Relaxed surfaces of MgY2Te4 (Fd-3m)

Miller indices refer to the conventional cell with roughly a = 12.5 Å. A slab's termination, or an adsorbate's site, needn't be the most stable one. Unless it was free, the lattice is the bulk crystal's, which may come from another functional.

A (100) slab (8 Mg, 32 Te and 16 Y atoms), relaxed in r2SCAN with the first 26 atoms held:
56
Lattice="8.8696 0 0 0 17.7392 0 0 0 27.8435" pbc="T T F"
Te 2.143 2.217 12.301
Te 6.727 2.217 12.301
Te 2.143 11.087 12.301
Te 6.727 11.087 12.301
Y 0 0 12.354
Y 0 4.435 12.354
Te 2.143 6.652 12.407
Te 6.727 6.652 12.407
Y 0 8.87 12.354
Y 0 13.304 12.354
Te 2.143 15.522 12.407
Te 6.727 15.522 12.407
Mg 4.435 2.217 13.922
Mg 4.435 11.087 13.922
Te 0 4.51 15.437
Te 0 8.795 15.437
Te 0 13.379 15.437
Te 0 17.664 15.437
Te 4.435 4.51 15.543
Y 2.217 6.652 15.49
Y 6.652 6.652 15.49
Te 4.435 8.795 15.543
Te 4.435 13.379 15.543
Y 2.217 15.522 15.49
Y 6.652 15.522 15.49
Te 4.435 17.664 15.543
Te 4.435 4.437 8.909
Te 4.435 8.867 8.909
Te 4.435 0.142 9.001
Te 4.435 13.163 9.001
Te 0 0.315 9.193
Te 0 12.99 9.193
Te 0 4.244 9.27
Te 0 9.06 9.27
Y 2.361 2.362 9.375
Y 6.509 2.362 9.375
Y 2.361 10.943 9.375
Y 6.509 10.943 9.375
Mg 0 15.522 9.781
Mg 4.435 15.522 10.468
Mg 4.435 6.652 10.649
Mg 0 2.488 17.382
Mg 0 10.817 17.382
Mg 0 15.522 18.027
Y 4.435 0.351 18.463
Y 4.435 4.529 18.483
Y 4.435 8.776 18.483
Y 4.435 12.953 18.463
Te 2.303 6.652 18.561
Te 6.567 6.652 18.561
Te 2.559 15.522 18.65
Te 6.31 15.522 18.65
Te 2.297 2.289 18.934
Te 6.573 2.289 18.934
Te 2.297 11.016 18.934
Te 6.573 11.016 18.934

A (111) slab (8 Mg, 32 Te and 16 Y atoms), relaxed in r2SCAN:
56
Lattice="8.8696 0 0 0 15.3626 0 0 0 29.784" pbc="T T F"
Y 6.652 3.735 8.388
Te 2.217 9.037 9.212
Te 0.139 12.826 9.313
Te 4.296 12.826 9.313
Te 0.037 5.044 9.53
Te 4.398 5.044 9.53
Te 6.652 8.914 9.487
Te 6.652 1.189 9.646
Te 2.217 1.337 9.641
Mg 6.652 13.501 10.4
Mg 2.217 6.79 10.66
Y 0.065 10.294 10.935
Y 4.369 10.294 10.935
Y 2.217 14.035 11.135
Y 6.652 6.513 11.232
Y 0.085 2.44 11.418
Y 4.35 2.44 11.418
Te 2.217 11.47 12.842
Te 6.652 3.881 12.915
Te 0.049 7.718 12.913
Te 4.386 7.718 12.913
Te 6.652 11.538 12.861
Te 2.217 3.744 13.218
Te 0.096 15.327 13.193
Te 4.339 15.327 13.193
Mg 2.217 6.402 14.174
Mg 6.652 14.047 14.215
Y 6.652 9.073 14.721
Y 2.217 1.169 15.063
Mg 6.652 3.839 15.61
Mg 2.217 11.558 15.569
Te 6.652 6.498 16.566
Te 4.531 10.278 16.591
Te 8.774 10.278 16.591
Te 4.483 2.524 16.871
Te 8.821 2.524 16.871
Te 2.217 6.361 16.869
Te 2.217 14.066 16.923
Te 6.652 14.134 16.942
Y 4.52 7.802 18.366
Y 8.785 7.802 18.366
Y 2.217 3.729 18.552
Y 6.652 11.569 18.649
Y 4.5 15.31 18.849
Y 8.804 15.31 18.849
Mg 6.652 3.452 19.124
Mg 2.217 12.104 19.384
Te 6.652 8.905 20.143
Te 2.217 9.052 20.138
Te 2.217 1.327 20.297
Te 4.471 5.197 20.254
Te 8.833 5.197 20.254
Te 4.574 12.779 20.471
Te 8.73 12.779 20.471
Te 6.652 1.205 20.572
Y 2.217 6.507 21.396

A (100) slab (4 Mg, 16 Te and 8 Y atoms), relaxed in r2SCAN with the first 14 atoms held:
28
Lattice="8.8696 0 0 0 8.8696 0 0 0 26.3285" pbc="T T F"
Mg 2.217 4.435 10.786
Te 6.652 2.143 12.301
Te 6.652 6.727 12.301
Y 0 0 12.354
Y 4.435 0 12.354
Te 2.217 2.143 12.407
Te 2.217 6.727 12.407
Mg 6.652 4.435 13.922
Te 0.075 0 15.437
Te 4.36 0 15.437
Y 2.217 2.217 15.49
Te 0.075 4.435 15.543
Te 4.36 4.435 15.543
Y 2.217 6.652 15.49
Te 4.459 4.435 9.011
Te 8.846 4.435 9.011
Te 4.736 0 9.088
Te 8.568 0 9.088
Y 6.652 2.436 9.41
Y 6.652 6.434 9.41
Mg 2.217 0 9.905
Mg 6.652 0 17.4
Te 2.217 2.324 18.471
Y 4.447 4.435 18.503
Y 8.857 4.435 18.503
Te 2.217 6.546 18.471
Te 6.652 2.367 18.824
Te 6.652 6.503 18.824

A (310) slab (12 Mg, 48 Te and 24 Y atoms), relaxed in r2SCAN with the first 28 atoms held:
84
Lattice="12.5435 0 0 0 19.833 0 0 0 26.3085" pbc="T T F"
Te 12.491 0.958 11.617
Te 6.325 10.875 11.617
Y 9.408 0.992 11.684
Mg 10.976 5.95 11.684
Y 9.408 10.908 11.684
Mg 7.84 15.866 11.684
Te 6.325 1.025 11.75
Te 12.491 10.942 11.75
Te 3.189 4.034 12.642
Te 3.083 13.95 12.642
Te 9.355 3.9 12.709
Y 6.272 3.967 12.675
Te 9.461 13.816 12.709
Y 0 13.883 12.675
Te 6.219 6.908 13.6
Te 0.053 16.825 13.6
Mg 1.568 1.983 13.667
Y 3.136 6.942 13.667
Te 0.053 6.975 13.734
Mg 4.704 11.9 13.667
Y 3.136 16.858 13.667
Te 6.219 16.892 13.734
Te 9.355 0.067 14.625
Te 9.461 9.983 14.625
Y 6.272 0 14.658
Te 3.083 9.85 14.692
Y 0 9.917 14.658
Te 3.189 19.766 14.692
Te 12.447 9.87 7.474
Te 6.368 19.786 7.474
Te 6.587 9.118 7.717
Te 12.228 19.035 7.717
Y 9.539 9.366 8.046
Y 9.277 19.283 8.046
Te 3.052 2.134 8.508
Te 3.22 12.05 8.508
Te 9.556 2.269 8.839
Te 9.259 12.186 8.839
Y 0.086 2.024 8.897
Y 6.185 11.941 8.897
Mg 6.752 2.275 8.99
Mg 12.063 12.191 8.99
Te 0.011 5.013 9.474
Te 6.261 14.929 9.474
Mg 1.73 9.898 9.574
Mg 4.541 19.815 9.574
Te 6.091 4.931 9.654
Te 0.18 14.847 9.654
Y 2.976 4.827 9.82
Y 3.296 14.743 9.82
Y 6.28 7.906 10.589
Te 9.38 8.002 10.642
Y 12.535 17.822 10.589
Te 9.435 17.918 10.642
Te 3.2 7.81 10.655
Te 3.072 17.727 10.655
Te 6.255 2.947 15.577
Te 12.515 3.11 15.612
Te 0.017 12.864 15.577
Te 6.301 13.027 15.612
Mg 7.916 7.852 15.739
Mg 10.899 17.768 15.739
Y 9.4 2.992 15.915
Y 9.416 12.909 15.915
Y 12.372 6.115 16.536
Y 6.443 16.031 16.536
Te 2.941 5.945 16.652
Te 3.331 15.861 16.652
Te 9.454 5.862 16.832
Te 9.361 15.779 16.832
Mg 3.973 3.4 17.089
Mg 2.299 13.316 17.089
Te 0.105 8.917 17.538
Y 3.117 8.94 17.521
Te 6.167 18.833 17.538
Y 3.155 18.857 17.521
Te 6.087 8.462 17.758
Te 0.185 18.378 17.758
Y 12.482 1.431 18.087
Y 6.333 11.348 18.087
Te 9.767 2.07 18.669
Te 9.049 11.986 18.669
Te 2.859 1.731 18.921
Te 3.413 11.647 18.921

A (311) slab (6 Mg, 24 Te and 12 Y atoms), relaxed in r2SCAN with the first 18 atoms held:
42
Lattice="8.8696 0 0 -4.4348 14.7085 0 0 0 26.646" pbc="T T F"
Te 0.075 1.36 11.432
Te 4.36 1.36 11.432
Te -2.217 8.782 11.464
Te 2.217 8.737 11.56
Mg 6.652 6.017 11.953
Y 2.217 3.343 12.425
Y 0 10.697 12.425
Y 4.435 10.697 12.425
Mg 6.652 0.669 12.898
Te -2.217 12.658 13.291
Te 0.075 5.326 13.419
Te 4.36 5.326 13.419
Te 2.217 12.613 13.387
Y 2.217 7.354 14.316
Te 2.217 2.096 15.246
Te 0.075 9.383 15.214
Te 4.36 9.383 15.214
Te 6.652 2.051 15.342
Te 4.647 8.251 7.329
Te 6.648 1.045 7.381
Te 2.191 0.912 7.836
Y -0.085 2.709 8.81
Y 4.486 2.684 8.784
Y -2.633 10.068 8.815
Mg 1.994 13.502 8.846
Te 6.615 4.746 9.437
Mg 3.335 7.241 9.445
Te -0.19 11.883 9.449
Te 2.238 4.674 9.531
Te 4.337 12.163 9.656
Y -2.214 14.091 10.453
Mg -2.229 7.988 15.922
Mg -1.999 14.007 15.89
Y 4.416 4.147 16.136
Y 2.239 11.487 16.156
Y -0.002 3.988 16.483
Te 2.255 5.983 17.025
Te 4.633 12.927 17.228
Te 6.58 5.804 17.43
Te 0.296 13.349 17.428
Y 7.195 0.418 17.746
Te -0.244 2.524 19.028
